Relaxed crystal structures

MgSO4·H2O (C2/c), relaxed in r2SCAN:
{"group": "C2/c", "cell": {"a": 6.785, "b": 7.773, "c": 7.51, "beta": 116.09}, "sites": [["Mg", "4c", 0.25, 0.25, 0], ["H", "8f", 0.0876, 0.0437, 0.7058], ["S", "4e", 0, 0.4113, 0.25], ["O", "4e", 0, 0.8813, 0.25], ["O", "8f", 0.0259, 0.3037, 0.1014], ["O", "8f", 0.1972, 0.477, 0.8465]]}

Mg2Al2O5 (P-3m1), relaxed in r2SCAN:
{"group": "P-3m1", "cell": {"a": 3.003, "c": 11.687}, "sites": [["Mg", "2d", "1/3", "2/3", 0.1038], ["Al", "2d", "2/3", "1/3", 0.3441], ["O", "1a", 0, 0, 0], ["O", "2d", "2/3", "1/3", 0.1996], ["O", "2d", "1/3", "2/3", 0.3929]]}

Mg2ScAlO5 (P63/mmc), relaxed in r2SCAN:
{"group": "P6_3/mmc", "cell": {"a": 3.247, "c": 21.662}, "sites": [["Sc", "2a", 0, 0, 0], ["Al", "2b", 0, 0, 0.25], ["Mg", "4f", "1/3", "2/3", 0.1383], ["O", "4f", "1/3", "2/3", 0.0478], ["O", "4e", 0, 0, 0.1645], ["O", "2c", "1/3", "2/3", 0.25]]}

CaMgSc2O5 (Cmcm), relaxed in r2SCAN:
{"group": "Cmcm", "cell": {"a": 3.081, "b": 10.183, "c": 13.044}, "sites": [["Mg", "4a", 0, 0, 0], ["Sc", "8f", 0, 0.2678, 0.1098], ["Ca", "4c", 0, 0.5197, 0.25], ["O", "4c", 0, 0.1845, 0.25], ["O", "8f", 0, 0.3592, 0.5478], ["O", "8f", 0, 0.0975, 0.6363]]}

Mg2ScAlO5 (R3m), relaxed in r2SCAN:
{"group": "R3m", "cell": {"a": 3.243, "c": 32.577}, "sites": [["Sc", "3a", 0, 0, 0], ["Al", "3a", 0, 0, 0.1662], ["Mg", "3a", 0, 0, 0.4253], ["Mg", "3a", 0, 0, 0.5741], ["O", "3a", 0, 0, 0.365], ["O", "3a", 0, 0, 0.1092], ["O", "3a", 0, 0, 0.4994], ["O", "3a", 0, 0, 0.223], ["O", "3a", 0, 0, 0.6345]]}

MgWO4·H2O (C2/c), relaxed in r2SCAN:
{"group": "C2/c", "cell": {"a": 7.148, "b": 8.656, "c": 7.819, "beta": 116.18}, "sites": [["Mg", "4c", 0.25, 0.25, 0], ["H", "8f", 0.0685, 0.0578, 0.6955], ["W", "4e", 0, 0.4299, 0.25], ["O", "4e", 0, 0.8727, 0.25], ["O", "8f", 0.0273, 0.3149, 0.075], ["O", "8f", 0.2284, 0.4541, 0.8593]]}
